Relaxed structures from a DFT study of a free-standing (111) film of 2 cation layers cut from polar orthorhombic (Pca21) HfO2; polar axis c, bare

They can include metastable forms, forms that only their symmetry keeps from distorting, and reference structures, such as a clean host or a free molecule. Many lattices were held, and may come from another functional. Learned potentials proposed many of the starting structures, and made any amorphous part.

A film (8 Hf and 16 O atoms), relaxed in r2SCAN+rVV10:
24
Lattice="7.1084 0 0 3.5377 6.319 0 0 0 19" pbc="T T F"
O 4.58 6.286 6.986
O 8.696 5.677 7.101
O 3.571 2.517 7.194
O 6.901 2.535 7.631
Hf 1.802 1.59 7.908
Hf 3.442 4.891 7.856
Hf 5.122 1.375 8.021
Hf 7.243 4.582 8.23
O 3.35 0.281 8.63
O 9 3.647 8.761
O 5.195 4.346 8.804
O 6.454 0.067 9.15
O 1.502 1.41 9.891
O 4.671 2.005 9.883
O 7.238 4.62 10.28
Hf 5.333 3.779 10.797
Hf 3.465 0.505 10.935
Hf 8.77 3.184 10.903
O 3.341 4.418 10.936
Hf 7.005 0.265 11.079
O 6.862 2.434 11.545
O 5.312 5.738 11.606
O 5.179 0.05 11.814
O 2.828 2.03 12.014
